Relaxed surfaces of CoV3N4 (P63/mmc)

Miller indices refer to the conventional cell with roughly a = 2.8 Å, c = 20.1 Å. A slab's termination, or an adsorbate's site, needn't be the most stable one. Unless it was free, the lattice is the bulk crystal's, which may come from another functional.

A (10-18) slab (12 Co, 48 N and 36 V atoms, net moment 26.3 μB), relaxed in r2SCAN:
96
Lattice="2.7503 0 0 0 28.1722 0 0 0 23.9809" pbc="T T F"
N 1.375 0.922 7.142
N 1.375 24.089 7.056
N 0 4.037 7.385
N 1.375 7.563 7.414
N 0 11.055 7.462
V 0 1.982 7.58
Co 1.375 12.36 7.584
V 0 23.057 7.558
V 1.375 5.389 7.676
V 0 8.943 7.712
V 0 15.935 7.676
V 1.375 19.468 7.712
N 0 13.986 7.825
N 1.375 17.444 7.87
N 0 20.947 7.877
Co 1.375 25.832 7.886
N 0 26.988 8.976
N 1.375 2.37 9.142
N 0 5.866 9.115
N 1.375 9.362 9.064
V 1.375 0.263 9.229
Co 0 10.856 9.347
V 1.375 14.3 9.268
V 0 3.849 9.397
V 1.375 7.392 9.413
V 0 17.865 9.353
V 1.375 21.444 9.359
N 0 22.933 9.484
N 0 15.837 9.636
N 1.375 19.37 9.646
Co 0 24.872 9.558
N 1.375 12.38 9.688
N 0 0.705 10.774
N 0 7.738 10.814
N 1.375 4.262 10.862
N 1.375 25.419 10.903
V 1.375 2.21 11.118
Co 1.375 9.254 11.109
V 0 12.727 11.059
V 1.375 16.272 11.119
V 0 19.845 11.127
Co 1.375 23.329 11.126
V 0 26.851 11.061
V 0 5.785 11.178
N 1.375 21.282 11.32
N 0 10.771 11.406
N 1.375 14.259 11.399
N 0 17.759 11.409
N 0 2.637 12.582
N 1.375 6.124 12.574
N 1.375 27.308 12.572
N 0 23.785 12.661
V 1.375 11.11 12.803
V 0 0.624 12.862
V 1.375 4.169 12.922
Co 0 7.642 12.872
V 0 14.686 12.863
V 1.375 18.217 12.919
Co 0 21.739 12.855
V 1.375 25.223 12.853
N 0 12.633 13.119
N 0 19.648 13.077
N 1.375 9.157 13.167
N 1.375 16.19 13.206
N 1.375 1.058 14.345
N 0 4.515 14.292
N 0 25.697 14.335
Co 1.375 20.196 14.423
N 1.375 22.135 14.497
Co 1.375 6.04 14.634
V 0 9.504 14.568
V 1.375 13.046 14.583
V 0 23.624 14.622
V 1.375 27.202 14.628
V 0 2.595 14.713
N 0 14.525 14.838
V 0 16.632 14.752
N 0 7.533 14.917
N 1.375 11.029 14.865
N 1.375 18.08 15.005
Co 0 19.236 16.095
N 1.375 24.121 16.103
N 0 27.624 16.111
N 1.375 2.91 16.156
V 1.375 0.96 16.304
V 1.375 7.953 16.269
V 0 11.507 16.305
V 0 25.6 16.269
Co 0 4.535 16.397
V 1.375 14.914 16.401
V 1.375 22.01 16.423
N 1.375 5.84 16.519
N 0 9.333 16.567
N 1.375 12.858 16.596
N 0 15.973 16.839
N 0 20.978 16.925

A (10-12) slab (10 Co, 40 N and 30 V atoms, net moment 12.5 μB), relaxed in r2SCAN:
80
Lattice="2.7503 0 0 0 21.2906 0 0 0 26.1672" pbc="T T F"
V 0 4.872 7.363
N 0 19.24 7.483
N 1.375 3.581 7.744
V 0 7.623 7.888
N 1.375 11.54 8.096
V 1.375 18.247 8.1
N 1.375 6.141 8.206
Co 1.375 20.678 8.346
Co 0 10.196 8.445
N 1.375 8.718 8.701
N 1.375 14.06 8.792
V 1.375 2.031 8.925
V 0 12.582 9.01
N 0 0.71 9.091
N 1.375 16.645 9.236
V 1.375 4.555 9.557
V 0 15.129 9.645
N 1.375 19.101 9.794
N 0 3.118 10.047
V 1.375 7.139 10.116
N 0 11.109 10.347
V 0 17.702 10.34
N 0 5.653 10.601
Co 1.375 9.61 10.741
Co 0 20.225 10.736
N 0 13.553 10.969
V 0 1.445 11.198
N 0 8.131 11.154
V 1.375 12.056 11.399
N 0 16.062 11.544
N 1.375 0.097 11.673
V 0 4.015 11.851
V 1.375 14.623 12.014
N 0 18.536 12.128
N 1.375 2.562 12.311
V 0 6.598 12.439
V 1.375 17.192 12.645
N 1.375 10.531 12.665
N 1.375 5.1 12.904
Co 0 9.047 13.084
Co 1.375 19.692 13.084
N 1.375 12.993 13.263
V 1.375 0.901 13.522
N 1.375 7.562 13.502
V 0 11.495 13.728
N 1.375 15.532 13.857
N 0 20.848 14.04
V 1.375 3.47 14.153
V 0 14.078 14.316
N 1.375 17.996 14.494
N 0 2.031 14.624
V 1.375 6.037 14.768
N 0 9.962 15.013
V 0 16.648 14.969
N 0 4.54 15.198
Co 1.375 8.483 15.426
Co 0 19.158 15.431
N 0 12.44 15.566
V 0 0.391 15.827
N 0 6.984 15.82
V 1.375 10.954 16.051
N 0 14.975 16.12
N 1.375 20.283 16.373
V 0 2.964 16.522
V 1.375 13.538 16.611
N 1.375 1.448 16.931
N 0 17.383 17.076
V 0 5.511 17.157
V 1.375 16.062 17.242
N 1.375 4.033 17.376
N 1.375 9.375 17.466
Co 0 7.897 17.722
Co 1.375 18.705 17.821
N 1.375 11.952 17.961
N 1.375 6.553 18.071
V 1.375 21.136 18.067
V 0 10.47 18.28
N 1.375 14.512 18.423
N 0 20.144 18.684
V 0 13.221 18.804

A (10-10) slab (10 Co, 40 N and 30 V atoms, net moment 6.6 μB), relaxed in r2SCAN:
80
Lattice="2.7503 0 0 0 20.7508 0 0 0 25.6752" pbc="T T F"
N 0 11.613 7.433
N 0 19.513 7.433
N 0 14.251 7.58
N 0 16.876 7.58
V 1.375 2.471 8.081
V 1.375 5.188 8.077
V 1.375 7.904 8.081
Co 1.375 10.522 8.073
V 1.375 12.952 8.097
V 1.375 18.174 8.097
Co 1.375 20.604 8.073
V 1.375 15.563 8.192
N 0 1.234 8.652
N 0 3.851 8.697
N 0 6.524 8.697
N 0 9.141 8.652
N 1.375 11.781 9.728
N 1.375 19.345 9.728
N 1.375 14.283 9.801
N 1.375 16.844 9.801
V 0 5.188 10.346
V 0 2.523 10.356
V 0 7.853 10.356
Co 0 10.406 10.435
Co 0 20.721 10.435
V 0 12.931 10.552
V 0 15.563 10.587
V 0 18.195 10.552
N 1.375 3.881 11.136
N 1.375 6.495 11.136
N 1.375 1.325 11.153
N 1.375 9.051 11.153
N 0 11.732 12.119
N 0 19.394 12.119
N 0 14.265 12.168
N 0 16.861 12.168
V 1.375 2.538 12.73
V 1.375 5.188 12.716
V 1.375 7.837 12.73
Co 1.375 0 12.838
Co 1.375 10.375 12.838
V 1.375 12.914 12.945
V 1.375 18.212 12.945
V 1.375 15.563 12.959
N 0 3.89 13.507
N 0 6.486 13.507
N 0 1.357 13.556
N 0 9.019 13.556
N 1.375 11.7 14.522
N 1.375 14.256 14.539
N 1.375 16.87 14.539
N 1.375 19.426 14.522
V 0 2.555 15.123
V 0 5.188 15.088
V 0 7.82 15.123
Co 0 0.03 15.241
Co 0 10.345 15.241
V 0 12.898 15.32
V 0 15.563 15.329
V 0 18.228 15.32
N 1.375 1.406 15.947
N 1.375 3.907 15.874
N 1.375 6.468 15.874
N 1.375 8.97 15.947
N 0 11.61 17.024
N 0 14.226 16.978
N 0 16.9 16.978
N 0 19.517 17.024
V 1.375 5.188 17.483
Co 1.375 0.147 17.602
V 1.375 2.576 17.578
V 1.375 7.799 17.578
Co 1.375 10.229 17.602
V 1.375 12.846 17.594
V 1.375 15.563 17.598
V 1.375 18.28 17.594
N 0 3.875 18.095
N 0 6.5 18.095
N 0 1.238 18.242
N 0 9.137 18.242

A (10-13) slab (10 Co, 40 N and 30 V atoms, net moment 17.5 μB), relaxed in r2SCAN with the first 32 atoms held:
80
Lattice="2.7503 0 0 1.3752 21.9466 0 0 0 25.6178" pbc="T T F"
V 2.75 13.164 10.706
N 2.75 3.548 10.753
N 2.75 9.013 10.956
V 1.375 21.244 10.969
N 1.375 17.057 11.206
Co 1.375 7.484 11.269
N 2.75 19.857 11.331
N 2.75 5.954 11.582
V 2.75 15.67 11.568
V 2.75 1.803 11.832
N 2.75 11.419 11.784
V 1.375 9.883 12.095
N 1.375 0.317 12.159
Co 2.75 18.069 12.395
N 2.75 13.875 12.63
V 2.75 4.309 12.694
N 1.375 2.773 13.005
V 1.375 12.389 12.958
N 1.375 8.238 13.208
V 2.75 20.469 13.221
Co 2.75 6.708 13.521
N 2.75 16.281 13.458
N 1.375 19.082 13.583
N 1.375 5.179 13.834
V 1.375 14.894 13.82
N 1.375 10.644 14.036
V 1.375 1.028 14.084
V 2.75 9.108 14.347
N 1.375 21.488 14.412
Co 1.375 17.294 14.647
V 1.375 3.533 14.946
N 1.375 13.1 14.882
V 2.75 3.155 7.443
N 2.75 12.749 7.438
N 1.375 1.841 7.7
V 1.375 11.512 7.722
V 2.75 5.809 8.28
N 2.75 15.334 8.293
Co 2.75 19.547 8.266
N 1.375 4.307 8.435
N 1.375 20.877 8.367
V 1.375 13.968 8.464
N 1.375 9.801 8.615
V 1.375 0.166 8.662
Co 2.75 8.335 8.937
N 2.75 17.85 8.99
N 1.375 6.817 9.191
V 1.375 16.44 9.259
V 1.375 2.572 9.607
N 1.375 12.178 9.576
N 2.75 1.085 9.95
V 2.75 10.645 9.869
Co 1.375 18.759 10.253
V 1.375 5.085 10.435
N 1.375 14.633 10.398
N 2.75 1.997 15.222
V 2.75 11.612 15.208
N 2.75 7.43 15.425
V 1.375 19.741 15.443
Co 1.375 5.907 15.744
N 1.375 15.521 15.735
N 2.75 18.299 15.817
N 2.75 4.381 16.054
V 2.75 14.13 16.059
V 2.75 0.32 16.414
N 2.75 9.734 16.413
V 1.375 8.199 16.585
N 2.75 20.681 16.663
Co 2.75 16.506 17.047
N 2.75 12.343 17.191
V 2.75 2.849 17.312
N 1.375 1.314 17.363
V 1.375 10.879 17.368
N 1.375 6.552 17.601
V 2.75 18.932 17.59
Co 2.75 5.271 17.954
N 2.75 14.751 18.024
N 1.375 17.897 18.095
V 1.375 13.509 18.189
N 1.375 3.8 18.265

A (10-11) slab (10 Co, 40 N and 30 V atoms, net moment 10.4 μB), relaxed in r2SCAN with the first 32 atoms held:
80
Lattice="2.7503 0 0 1.3752 20.887 0 0 0 26.7859" pbc="T T F"
N 2.75 10.919 11.136
V 1.375 4.339 11.18
N 2.75 13.447 11.426
N 2.75 0.43 11.53
V 1.375 6.972 11.482
N 2.75 16.028 11.722
N 2.75 2.958 11.821
Co 1.375 9.493 11.772
N 2.75 18.556 12.013
N 2.75 5.539 12.117
V 1.375 12.014 12.061
N 2.75 8.067 12.407
V 1.375 14.647 12.363
V 1.375 17.279 12.665
Co 1.375 19.801 12.955
V 2.75 1.435 13.244
V 2.75 4.067 13.546
N 1.375 10.647 13.502
V 2.75 6.7 13.848
N 1.375 13.175 13.793
N 1.375 0.159 13.897
Co 2.75 9.221 14.138
N 1.375 15.756 14.089
N 1.375 2.687 14.187
V 2.75 11.743 14.427
N 1.375 18.284 14.379
N 1.375 5.267 14.483
V 2.75 14.375 14.729
N 1.375 7.795 14.773
V 2.75 17.008 15.032
Co 2.75 19.529 15.321
V 1.375 1.163 15.61
N 2.75 18.737 7.371
V 1.375 17.794 8.066
Co 1.375 20.222 8.164
V 2.75 1.915 8.617
V 2.75 4.592 8.921
N 1.375 11.094 8.866
N 1.375 0.63 8.967
V 2.75 7.268 9.218
N 1.375 13.697 9.227
N 1.375 3.204 9.392
Co 2.75 9.844 9.41
N 1.375 16.321 9.358
V 2.75 12.26 9.638
N 1.375 5.838 9.694
N 1.375 18.807 9.671
N 1.375 8.426 9.913
V 2.75 14.865 9.942
V 2.75 17.505 10.342
Co 2.75 20.061 10.561
V 1.375 1.703 10.876
V 1.375 3.795 15.898
N 2.75 10.371 15.904
V 1.375 6.423 16.211
N 2.75 12.897 16.154
N 1.375 20.799 16.262
N 2.75 15.495 16.407
N 2.75 2.419 16.527
Co 1.375 8.942 16.537
N 2.75 4.982 16.816
V 1.375 11.48 16.813
N 2.75 18.007 16.946
N 2.75 7.484 17.134
V 1.375 14.114 17.062
V 1.375 16.7 17.369
Co 1.375 19.362 17.71
V 2.75 0.908 18.034
V 2.75 3.54 18.283
N 1.375 10.072 18.416
N 2.75 20.329 18.495
V 2.75 6.16 18.645
N 1.375 12.701 18.595
N 1.375 2.111 18.715
N 1.375 15.302 18.735
Co 2.75 8.613 18.877
N 1.375 4.748 19.028
V 2.75 11.262 19.084
V 2.75 14.07 19.273
N 1.375 7.348 19.413

A (0001) slab (2 Co, 8 N and 6 V atoms, net moment 4.4 μB), relaxed in r2SCAN with the first 8 atoms held:
16
Lattice="2.7503 0 0 -1.3752 2.3818 0 0 0 33.9664" pbc="T T F"
V 0 0 12.468
N 1.375 0.794 13.766
V 0 0 15.118
N 1.375 0.794 16.311
Co 0 0 17.655
N 0 1.588 19
V 0 0 20.193
N 0 1.588 21.544
Co 0 0 7.305
N 1.375 0.794 8.575
V 0 0 9.824
N 1.375 0.794 11.162
V 0 0 22.848
N 0 1.588 24.114
V 0 0 25.566
N 0 1.588 26.532

A (10-14) slab (10 Co, 40 N and 30 V atoms, net moment 20.5 μB), relaxed in r2SCAN with the first 32 atoms held:
80
Lattice="2.7503 0 0 0 22.8334 0 0 0 24.6804" pbc="T T F"
N 1.375 13.668 10.547
N 0 8.001 10.566
V 0 0.739 10.727
Co 1.375 6.448 10.727
V 0 12.156 10.727
Co 1.375 17.864 10.727
N 0 4.895 10.888
N 1.375 22.061 10.907
N 0 10.313 11.628
N 1.375 15.98 11.609
V 0 3.147 11.833
V 1.375 8.754 11.786
V 0 14.564 11.833
V 1.375 20.171 11.786
N 1.375 1.588 11.991
N 0 18.755 12.01
N 1.375 7.007 12.731
N 0 12.674 12.712
Co 0 5.454 12.892
V 1.375 11.162 12.892
Co 0 16.87 12.892
V 1.375 22.579 12.892
N 1.375 3.901 13.052
N 0 21.067 13.071
N 1.375 9.319 13.793
N 0 14.986 13.774
V 1.375 2.154 13.997
V 0 7.76 13.951
V 1.375 13.57 13.997
V 0 19.177 13.951
N 0 0.594 14.155
N 1.375 17.761 14.174
N 1.375 17.609 7.227
N 0 12.124 7.467
V 0 4.876 7.582
V 1.375 10.794 7.603
V 0 16.534 7.635
N 0 20.743 7.616
V 1.375 21.987 7.57
N 1.375 3.51 7.736
N 1.375 9.016 8.312
N 0 14.684 8.397
Co 0 18.899 8.406
N 1.375 5.915 8.524
Co 0 7.467 8.512
V 1.375 13.165 8.526
N 0 0.262 8.64
V 1.375 1.743 8.603
N 1.375 11.293 9.505
N 0 16.99 9.461
V 0 9.728 9.631
V 0 21.162 9.633
V 1.375 4.136 9.673
V 1.375 15.527 9.705
N 1.375 19.742 9.817
N 0 2.574 9.863
N 1.375 11.685 14.842
N 0 5.997 14.864
Co 1.375 4.446 15.028
V 0 10.162 15.033
Co 1.375 15.966 14.956
V 0 21.64 15.038
N 0 2.882 15.186
N 1.375 20.108 15.172
V 1.375 6.656 16.087
N 0 8.211 16.072
V 0 12.455 16.223
V 1.375 18.173 16.172
V 0 1.223 16.309
N 0 16.771 16.334
N 1.375 22.408 16.344
N 1.375 13.651 16.643
N 1.375 4.913 16.936
Co 0 14.986 16.851
N 0 10.659 16.984
Co 0 3.595 17.138
V 1.375 9.311 17.12
V 1.375 20.583 17.055
N 0 19.315 17.233
N 1.375 2.054 17.311

A (20-23) slab (18 Co, 72 N and 54 V atoms, net moment 18.9 μB), relaxed in r2SCAN with the first 60 atoms held:
144
Lattice="2.7503 0 0 1.3752 42.1122 0 0 0 26.4268" pbc="T T F"
N 2.75 12.98 11.102
V 2.75 22.143 11.068
Co 1.375 9.013 11.225
N 2.75 5.045 11.347
V 1.375 37.995 11.381
N 2.75 15.54 11.543
V 2.75 24.754 11.518
N 1.375 20.832 11.648
V 1.375 11.514 11.655
N 2.75 7.553 11.779
N 1.375 31.326 11.844
Co 1.375 40.496 11.811
N 2.75 18.047 11.975
V 2.75 27.366 11.968
V 1.375 14.125 12.105
N 1.375 23.339 12.08
V 2.75 0.884 12.242
N 1.375 33.834 12.276
Co 2.75 29.867 12.398
N 1.375 25.899 12.521
V 1.375 16.736 12.555
V 2.75 3.496 12.692
N 1.375 36.394 12.716
V 2.75 32.368 12.829
N 2.75 41.686 12.822
N 1.375 10.068 13.018
Co 1.375 19.237 12.985
N 1.375 28.407 12.953
V 2.75 6.107 13.141
N 1.375 38.901 13.148
N 1.375 2.081 13.254
V 2.75 34.979 13.279
N 1.375 12.576 13.449
V 1.375 21.738 13.416
Co 2.75 8.608 13.572
N 1.375 4.641 13.695
V 2.75 37.59 13.728
N 1.375 15.136 13.89
V 1.375 24.35 13.865
V 2.75 11.109 14.003
N 2.75 20.428 13.996
N 1.375 7.149 14.126
N 2.75 30.922 14.191
Co 2.75 40.092 14.159
N 1.375 17.643 14.322
V 1.375 26.961 14.315
N 2.75 22.935 14.427
V 2.75 13.721 14.452
V 1.375 0.48 14.589
N 2.75 33.43 14.623
Co 1.375 29.462 14.746
V 2.75 16.332 14.902
N 2.75 25.495 14.868
V 1.375 3.092 15.039
N 2.75 35.99 15.064
V 1.375 31.963 15.176
N 1.375 41.282 15.169
Co 2.75 18.833 15.332
N 2.75 28.003 15.3
N 2.75 9.664 15.365
N 2.75 18.484 7.348
V 1.375 17.506 7.991
V 2.75 4.062 8.172
Co 1.375 19.925 8.228
N 1.375 10.764 8.418
V 2.75 6.844 8.528
N 1.375 39.416 8.508
N 1.375 2.797 8.634
V 1.375 22.478 8.825
N 1.375 5.386 8.931
Co 2.75 9.449 8.886
N 1.375 13.345 8.915
N 2.75 21.176 9.097
V 2.75 38.431 9.144
V 2.75 11.877 9.244
N 1.375 15.962 9.198
N 1.375 7.989 9.276
V 1.375 25.137 9.276
Co 2.75 40.855 9.381
N 1.375 18.427 9.649
N 2.75 31.644 9.591
V 2.75 14.47 9.696
N 2.75 23.724 9.668
V 1.375 27.794 9.724
V 1.375 1.341 9.925
N 2.75 26.338 10.118
Co 1.375 30.361 10.061
N 2.75 34.231 10.096
N 2.75 0.027 10.213
V 2.75 17.089 10.248
V 1.375 3.892 10.378
V 1.375 32.762 10.428
N 2.75 36.867 10.35
N 2.75 28.912 10.482
Co 2.75 19.633 10.609
N 2.75 10.495 10.684
V 1.375 6.503 10.786
N 2.75 39.344 10.813
V 1.375 35.357 10.871
N 2.75 2.482 10.962
V 1.375 5.697 15.485
N 2.75 1.676 15.579
V 1.375 34.582 15.607
V 2.75 21.371 15.724
N 2.75 38.476 15.699
N 2.75 12.16 15.787
Co 1.375 8.194 15.939
N 2.75 4.224 16.014
V 1.375 37.148 16.065
N 2.75 14.731 16.183
N 1.375 20.013 16.312
V 2.75 23.995 16.276
V 1.375 10.708 16.356
N 2.75 6.702 16.464
Co 1.375 39.786 16.537
V 2.75 26.595 16.727
N 1.375 30.482 16.694
V 1.375 13.317 16.763
N 1.375 22.489 16.776
N 2.75 17.19 16.933
V 2.75 0.083 16.995
N 1.375 33.085 17.046
N 1.375 25.12 17.054
Co 2.75 29.022 17.092
V 1.375 15.872 17.22
V 2.75 2.697 17.396
V 2.75 31.625 17.439
N 1.375 35.669 17.356
N 2.75 40.704 17.375
N 1.375 27.705 17.558
N 1.375 1.244 17.745
Co 1.375 18.493 17.739
V 2.75 34.407 17.814
V 2.75 5.294 17.9
N 1.375 9.209 17.868
V 1.375 20.922 17.972
N 1.375 3.863 18.208
N 1.375 11.817 18.208
Co 2.75 7.729 18.26
N 1.375 14.407 18.507
V 2.75 10.355 18.612
N 2.75 19.943 18.613
N 1.375 6.441 18.73
V 2.75 13.142 18.966

A (20-21) slab (18 Co, 72 N and 54 V atoms, net moment 14.9 μB), relaxed in r2SCAN with the first 59 atoms held:
144
Lattice="2.7503 0 0 1.3752 41.5699 0 0 0 26.2514" pbc="T T F"
V 2.75 28.268 10.977
Co 2.75 30.802 11.122
V 2.75 33.336 11.267
N 1.375 21.74 11.397
V 2.75 35.981 11.419
N 1.375 24.281 11.543
N 2.75 11.337 11.595
V 2.75 38.627 11.571
N 2.75 13.877 11.741
N 1.375 26.874 11.692
Co 2.75 41.16 11.717
N 1.375 29.414 11.838
V 1.375 2.124 11.862
N 2.75 16.47 11.89
V 1.375 4.77 12.014
N 2.75 19.011 12.036
V 1.375 7.415 12.166
Co 1.375 9.949 12.311
V 1.375 12.483 12.456
N 2.75 0.887 12.586
V 1.375 15.128 12.608
N 2.75 3.428 12.732
V 1.375 17.774 12.76
N 2.75 32.053 12.784
N 2.75 6.021 12.881
Co 1.375 20.307 12.906
N 2.75 34.594 12.93
N 2.75 8.561 13.027
V 1.375 22.841 13.051
N 2.75 37.187 13.079
V 1.375 25.486 13.203
N 2.75 39.727 13.225
V 1.375 28.132 13.355
Co 1.375 30.666 13.5
V 1.375 33.199 13.645
N 2.75 21.604 13.775
V 1.375 35.845 13.797
N 2.75 24.144 13.921
V 1.375 38.49 13.949
N 1.375 11.2 13.973
N 1.375 13.74 14.119
N 2.75 26.738 14.07
Co 1.375 41.024 14.094
V 2.75 1.988 14.24
N 2.75 29.278 14.216
N 1.375 16.334 14.268
V 2.75 4.633 14.392
N 1.375 18.874 14.414
V 2.75 7.279 14.544
Co 2.75 9.812 14.689
V 2.75 12.346 14.834
N 1.375 0.751 14.964
V 2.75 14.992 14.986
N 1.375 3.291 15.11
V 2.75 17.637 15.138
N 1.375 31.917 15.162
N 1.375 5.884 15.259
Co 2.75 20.171 15.283
N 1.375 34.457 15.308
N 2.75 18.933 7.393
V 1.375 18.029 8.139
Co 1.375 20.46 8.099
N 2.75 32.164 8.129
V 1.375 23.068 8.405
N 2.75 34.826 8.367
N 2.75 37.481 8.519
V 1.375 25.76 8.557
N 2.75 40.152 8.587
V 1.375 28.455 8.7
N 2.75 21.801 8.824
Co 1.375 31.068 8.755
V 1.375 33.501 8.838
V 1.375 36.117 9.04
N 2.75 24.398 9.105
V 1.375 38.74 9.136
N 1.375 11.381 9.319
N 2.75 27.05 9.254
N 2.75 29.657 9.336
Co 1.375 41.164 9.336
N 1.375 14.001 9.53
N 1.375 16.63 9.512
V 2.75 2.195 9.58
V 2.75 4.889 9.743
N 1.375 19.131 9.685
V 2.75 7.579 9.89
Co 2.75 10.165 9.934
V 2.75 12.589 10.021
N 1.375 0.929 10.073
V 2.75 15.209 10.179
N 1.375 3.528 10.29
N 1.375 6.179 10.443
V 2.75 17.868 10.428
N 1.375 32.232 10.412
N 1.375 8.779 10.514
Co 2.75 20.434 10.501
N 1.375 34.738 10.574
V 2.75 22.976 10.671
N 1.375 37.314 10.722
V 2.75 25.626 10.828
N 1.375 39.822 10.844
N 1.375 8.382 15.407
V 2.75 22.714 15.424
N 1.375 37.064 15.407
V 2.75 25.356 15.566
V 2.75 27.996 15.728
N 1.375 39.585 15.806
Co 2.75 30.528 15.901
V 2.75 33.077 16.028
V 2.75 35.721 16.137
N 1.375 21.518 16.152
N 1.375 24.023 16.272
V 2.75 38.317 16.3
N 1.375 26.594 16.413
N 2.75 10.956 16.478
Co 2.75 40.971 16.495
N 2.75 13.567 16.559
N 1.375 29.11 16.587
V 1.375 1.832 16.679
N 2.75 16.226 16.712
V 1.375 4.471 16.785
N 2.75 18.83 16.93
V 1.375 7.097 16.983
Co 1.375 9.534 17.055
V 1.375 12.159 17.109
N 2.75 0.483 17.217
N 2.75 3.13 17.308
V 1.375 14.861 17.257
V 1.375 17.562 17.42
N 2.75 5.788 17.457
N 2.75 8.457 17.686
Co 1.375 20.179 17.661
N 2.75 31.753 17.699
N 2.75 36.967 17.731
N 2.75 34.401 17.757
V 1.375 22.612 17.864
V 1.375 25.243 17.958
V 1.375 27.874 18.171
Co 1.375 30.327 18.265
V 1.375 32.98 18.317
N 2.75 21.173 18.41
V 1.375 35.779 18.356
N 2.75 23.849 18.474
N 2.75 26.495 18.633
N 2.75 29.114 18.869
